Relaxed structures from a DFT study of the bcc Mo(110) / one sheet of graphene / bcc Mo(110) junction

They can include metastable forms and reference structures, such as a clean host or a free molecule. Learned potentials proposed many of the starting structures, and made any amorphous part.

The stack (C16Mo60), relaxed in r2SCAN+rVV10 under constraints:
76
Lattice="4.3487 0 0 0 9.6249 0 0 0 36" pbc="T T F"
Mo 2.174 0 6.5
Mo 0 1.604 6.5
Mo 2.174 3.208 6.5
Mo 0 4.812 6.5
Mo 2.174 6.417 6.5
Mo 0 8.021 6.5
Mo 0 0 8.732
Mo 2.174 1.604 8.732
Mo 0 3.208 8.732
Mo 2.174 4.812 8.732
Mo 0 6.417 8.732
Mo 2.174 8.021 8.732
Mo 0.001 1.604 10.962
Mo 2.174 3.211 10.963
Mo 0.001 4.815 10.972
Mo 2.175 6.417 10.969
Mo 0 8.018 10.972
Mo 2.174 9.622 10.964
Mo 2.176 1.604 13.173
Mo 4.346 3.234 13.194
Mo 2.171 4.839 13.224
Mo 4.342 6.419 13.22
Mo 2.171 7.995 13.224
Mo 4.346 9.599 13.195
Mo 4.319 1.604 15.331
Mo 2.183 6.417 15.347
Mo 2.142 0.004 15.371
Mo 2.143 3.207 15.369
Mo 4.327 4.796 15.43
Mo 4.33 8.038 15.426
C 2.999 1.613 17.379
C 0.828 0.37 17.51
C 0.091 1.615 17.537
C 0.828 2.86 17.494
C 2.269 0.38 17.605
C 2.269 2.847 17.6
C 0.095 4.052 17.867
C 0.095 8.811 17.906
C 3.01 3.998 18.022
C 3.01 8.863 18.057
C 0.835 5.192 18.322
C 0.836 7.66 18.326
C 2.277 5.182 18.418
C 3.014 6.427 18.39
C 2.277 7.672 18.432
C 0.105 6.425 18.548
Mo 3.124 3.223 20.502
Mo 3.125 9.606 20.497
Mo 0.922 1.607 20.58
Mo 0.963 4.818 20.556
Mo 3.134 6.415 20.596
Mo 0.961 8.021 20.558
Mo 0.933 0.028 22.703
Mo 3.111 1.607 22.706
Mo 0.934 3.184 22.703
Mo 3.107 4.787 22.731
Mo 3.106 8.047 22.733
Mo 0.928 6.417 22.754
Mo 3.104 0.004 24.955
Mo 0.929 1.606 24.957
Mo 3.104 3.208 24.955
Mo 0.93 4.811 24.963
Mo 3.104 6.418 24.965
Mo 0.93 8.025 24.963
Mo 0.93 0.002 27.194
Mo 3.104 1.606 27.194
Mo 0.93 3.21 27.194
Mo 3.104 4.814 27.194
Mo 0.93 6.419 27.194
Mo 3.104 8.023 27.194
Mo 3.104 0.002 29.427
Mo 0.93 1.606 29.427
Mo 3.104 3.21 29.427
Mo 0.93 4.814 29.427
Mo 3.104 6.419 29.427
Mo 0.93 8.023 29.427

The stack (C16Mo60), relaxed in r2SCAN+rVV10 under constraints:
76
Lattice="4.3487 0 0 0 9.6249 0 0 0 36" pbc="T T F"
Mo 2.174 0 6.5
Mo 0 1.604 6.5
Mo 2.174 3.208 6.5
Mo 0 4.812 6.5
Mo 2.174 6.417 6.5
Mo 0 8.021 6.5
Mo 0 0 8.732
Mo 2.174 1.604 8.732
Mo 0 3.208 8.732
Mo 2.174 4.812 8.732
Mo 0 6.417 8.732
Mo 2.174 8.021 8.732
Mo 2.174 0.002 10.972
Mo 4.348 1.604 10.969
Mo 2.174 3.206 10.972
Mo 0 4.809 10.963
Mo 2.174 6.416 10.962
Mo 0 8.023 10.964
Mo 0.003 0.026 13.224
Mo 2.181 1.604 13.221
Mo 0.004 3.181 13.224
Mo 2.177 4.786 13.195
Mo 4.347 6.416 13.173
Mo 2.176 8.045 13.194
Mo 4.34 1.605 15.347
Mo 2.205 6.414 15.331
Mo 2.194 3.222 15.427
Mo 0.033 4.815 15.37
Mo 0.032 8.018 15.369
Mo 2.195 9.605 15.429
C 3.524 6.419 17.379
C 1.347 5.175 17.504
C 2.084 6.42 17.537
C 1.347 7.664 17.498
C 4.254 5.185 17.603
C 4.255 7.653 17.602
C 2.08 3.988 17.894
C 2.08 8.854 17.878
C 3.514 8.801 18.03
C 3.514 4.042 18.05
C 1.34 0.373 18.322
C 1.339 2.841 18.325
C 4.247 0.363 18.421
C 3.51 1.607 18.389
C 4.247 2.852 18.429
C 2.07 1.607 18.547
Mo 3.399 4.794 20.497
Mo 3.4 8.036 20.499
Mo 1.213 0.001 20.556
Mo 3.389 1.603 20.595
Mo 1.213 3.204 20.557
Mo 1.254 6.414 20.58
Mo 3.417 3.232 22.732
Mo 1.242 4.837 22.702
Mo 3.413 6.415 22.705
Mo 1.242 7.992 22.702
Mo 3.417 9.597 22.731
Mo 1.247 1.602 22.753
Mo 3.42 1.602 24.964
Mo 1.245 3.209 24.962
Mo 3.42 4.812 24.954
Mo 1.246 6.414 24.957
Mo 3.42 8.016 24.954
Mo 1.245 9.62 24.962
Mo 1.245 1.602 27.194
Mo 3.42 3.206 27.194
Mo 1.245 4.81 27.194
Mo 3.42 6.414 27.194
Mo 1.245 8.018 27.194
Mo 3.42 9.622 27.194
Mo 3.42 1.602 29.426
Mo 1.245 3.206 29.426
Mo 3.42 4.81 29.426
Mo 1.245 6.414 29.426
Mo 3.42 8.018 29.426
Mo 1.245 9.622 29.426

The stack (C16Mo60), relaxed in r2SCAN+rVV10 under constraints:
76
Lattice="4.3487 0 0 0 9.6249 0 0 0 36" pbc="T T F"
Mo 2.174 0 6.5
Mo 0 1.604 6.5
Mo 2.174 3.208 6.5
Mo 0 4.812 6.5
Mo 2.174 6.417 6.5
Mo 0 8.021 6.5
Mo 0 0 8.732
Mo 2.174 1.604 8.732
Mo 0 3.208 8.732
Mo 2.174 4.812 8.732
Mo 0 6.417 8.732
Mo 2.174 8.021 8.732
Mo 0 1.598 10.97
Mo 2.174 3.194 10.97
Mo 0 4.799 10.978
Mo 2.174 6.401 10.958
Mo 0.001 8.009 10.959
Mo 2.174 9.618 10.963
Mo 2.175 1.588 13.2
Mo 0 3.216 13.212
Mo 2.174 4.847 13.243
Mo 4.348 6.452 13.19
Mo 2.175 8.033 13.186
Mo 0 9.616 13.203
Mo 2.176 3.076 15.332
Mo 0.001 8.004 15.308
Mo 0.002 1.516 15.391
Mo 2.171 6.334 15.414
Mo 2.174 9.544 15.358
Mo 4.347 4.865 15.5
C 0.716 4.038 17.498
C 3.618 4.038 17.497
C 1.412 5.314 17.519
C 2.922 5.314 17.519
C 1.452 2.807 17.577
C 2.881 2.807 17.579
C 0.708 1.592 17.801
C 3.625 1.592 17.801
C 1.451 0.402 18.13
C 2.883 0.402 18.129
C 0.747 6.305 18.411
C 3.586 6.305 18.412
C 1.444 7.581 18.433
C 2.89 7.581 18.434
C 0.707 8.812 18.354
C 3.627 8.811 18.351
Mo 2.162 6.754 20.43
Mo 2.158 0.478 20.54
Mo 4.337 5.285 20.516
Mo 4.334 2.074 20.573
Mo 2.159 3.615 20.623
Mo 4.333 8.543 20.599
Mo 4.333 0.406 22.731
Mo 2.16 2.003 22.728
Mo 4.334 3.586 22.744
Mo 2.161 5.166 22.741
Mo 4.334 6.771 22.687
Mo 2.16 8.402 22.719
Mo 2.16 0.396 24.961
Mo 4.335 2 24.968
Mo 2.159 3.609 24.972
Mo 4.334 5.217 24.973
Mo 2.16 6.82 24.953
Mo 4.334 8.424 24.961
Mo 4.334 0.39 27.199
Mo 2.16 1.994 27.199
Mo 4.334 3.598 27.199
Mo 2.16 5.202 27.199
Mo 4.334 6.806 27.199
Mo 2.16 8.41 27.199
Mo 2.16 0.39 29.431
Mo 4.334 1.994 29.431
Mo 2.16 3.598 29.431
Mo 4.334 5.202 29.431
Mo 2.16 6.806 29.431
Mo 4.334 8.41 29.431

The stack (C16Mo60), relaxed in r2SCAN+rVV10 under constraints:
76
Lattice="4.3487 0 0 0 9.6249 0 0 0 36" pbc="T T F"
Mo 2.174 0 6.5
Mo 0 1.604 6.5
Mo 2.174 3.208 6.5
Mo 0 4.812 6.5
Mo 2.174 6.417 6.5
Mo 0 8.021 6.5
Mo 0 0 8.732
Mo 2.174 1.604 8.732
Mo 0 3.208 8.732
Mo 2.174 4.812 8.732
Mo 0 6.417 8.732
Mo 2.174 8.021 8.732
Mo 2.173 0.001 10.963
Mo 0 1.604 10.968
Mo 2.175 3.208 10.969
Mo 0 4.812 10.969
Mo 2.174 6.416 10.969
Mo 4.348 8.019 10.963
Mo 4.348 0.014 13.184
Mo 2.177 1.633 13.214
Mo 0.007 3.224 13.216
Mo 2.181 4.796 13.216
Mo 0.003 6.387 13.215
Mo 2.173 8.005 13.184
Mo 2.187 0.02 15.347
Mo 0.013 8 15.347
Mo 0.019 1.587 15.444
Mo 2.186 3.212 15.354
Mo 0.011 4.807 15.354
Mo 2.194 6.432 15.444
C 1.287 8.191 17.472
C 4.192 8.197 17.539
C 2.017 9.445 17.538
C 3.461 9.451 17.472
C 4.191 1.055 17.747
C 2.016 6.961 17.747
C 1.284 1.036 17.786
C 3.458 6.98 17.785
C 3.458 2.168 18.318
C 1.284 5.849 18.317
C 2.017 2.149 18.356
C 4.191 5.868 18.356
C 1.287 3.378 18.631
C 4.191 3.384 18.564
C 2.017 4.633 18.564
C 3.461 4.639 18.631
Mo 2.194 1.617 20.658
Mo 0.019 6.397 20.659
Mo 2.186 8.022 20.748
Mo 0.011 9.617 20.748
Mo 0.013 3.185 20.756
Mo 2.187 4.83 20.756
Mo 0.003 1.571 22.888
Mo 2.172 3.19 22.919
Mo 4.347 4.824 22.919
Mo 2.177 6.443 22.889
Mo 0.007 8.034 22.887
Mo 2.181 9.605 22.887
Mo 2.175 1.601 25.135
Mo 4.348 3.203 25.14
Mo 2.174 4.811 25.14
Mo 0 6.414 25.135
Mo 2.175 8.018 25.134
Mo 0.001 9.622 25.134
Mo 0 1.601 27.371
Mo 2.175 3.205 27.371
Mo 0 4.81 27.371
Mo 2.175 6.414 27.371
Mo 0 8.018 27.371
Mo 2.175 9.622 27.371
Mo 2.175 1.601 29.603
Mo 0 3.205 29.603
Mo 2.175 4.81 29.603
Mo 0 6.414 29.603
Mo 2.175 8.018 29.603
Mo 0 9.622 29.603

One of the parted halves (C16Mo30), relaxed in r2SCAN+rVV10 with the first 12 atoms held:
46
Lattice="4.3487 0 0 0 9.6249 0 0 0 36" pbc="T T F"
Mo 2.174 0 6.5
Mo 0 1.604 6.5
Mo 2.174 3.208 6.5
Mo 0 4.812 6.5
Mo 2.174 6.417 6.5
Mo 0 8.021 6.5
Mo 0 0 8.732
Mo 2.174 1.604 8.732
Mo 0 3.208 8.732
Mo 2.174 4.812 8.732
Mo 0 6.417 8.732
Mo 2.174 8.021 8.732
Mo 2.172 0.001 10.963
Mo 0.001 1.606 10.975
Mo 2.173 3.207 10.97
Mo 0.001 4.809 10.975
Mo 2.172 6.412 10.964
Mo 4.346 8.019 10.959
Mo 0.001 0.026 13.193
Mo 2.178 1.634 13.229
Mo 0 3.206 13.224
Mo 2.179 4.778 13.228
Mo 0.003 6.387 13.192
Mo 2.175 8.019 13.168
Mo 0.03 8.016 15.328
Mo 0.028 1.541 15.433
Mo 2.185 3.206 15.366
Mo 0.031 4.867 15.428
Mo 2.203 6.433 15.371
Mo 2.201 9.601 15.372
C 3.532 6.777 17.521
C 1.355 8.014 17.46
C 4.266 8.015 17.531
C 3.532 9.252 17.521
C 2.09 6.779 17.585
C 2.09 9.249 17.585
C 1.359 0.836 17.78
C 4.267 0.845 17.769
C 1.359 5.568 17.784
C 4.267 5.56 17.772
C 2.1 2.005 18.14
C 3.533 2.007 18.135
C 2.1 4.399 18.143
C 3.533 4.397 18.139
C 1.36 3.202 18.294
C 4.273 3.202 18.327

One of the parted halves (Mo30), relaxed in r2SCAN+rVV10 with the first 12 atoms held:
30
Lattice="4.3487 0 0 0 9.6249 0 0 0 36" pbc="T T F"
Mo 0 1.601 27.371
Mo 2.175 3.205 27.371
Mo 0 4.81 27.371
Mo 2.175 6.414 27.371
Mo 0 8.018 27.371
Mo 2.175 9.622 27.371
Mo 2.175 1.601 29.603
Mo 0 3.205 29.603
Mo 2.175 4.81 29.603
Mo 0 6.414 29.603
Mo 2.175 8.018 29.603
Mo 0 9.622 29.603
Mo 2.175 1.602 20.75
Mo 0 3.205 20.752
Mo 2.175 4.811 20.751
Mo 0 6.414 20.751
Mo 2.175 8.02 20.75
Mo 0 9.622 20.751
Mo 0 1.601 22.893
Mo 2.175 3.206 22.893
Mo 0 4.809 22.893
Mo 2.175 6.414 22.893
Mo 0 8.017 22.893
Mo 2.174 9.622 22.892
Mo 2.175 1.602 25.136
Mo 0 3.205 25.136
Mo 2.175 4.81 25.136
Mo 0 6.413 25.136
Mo 2.175 8.018 25.136
Mo 0 9.622 25.136
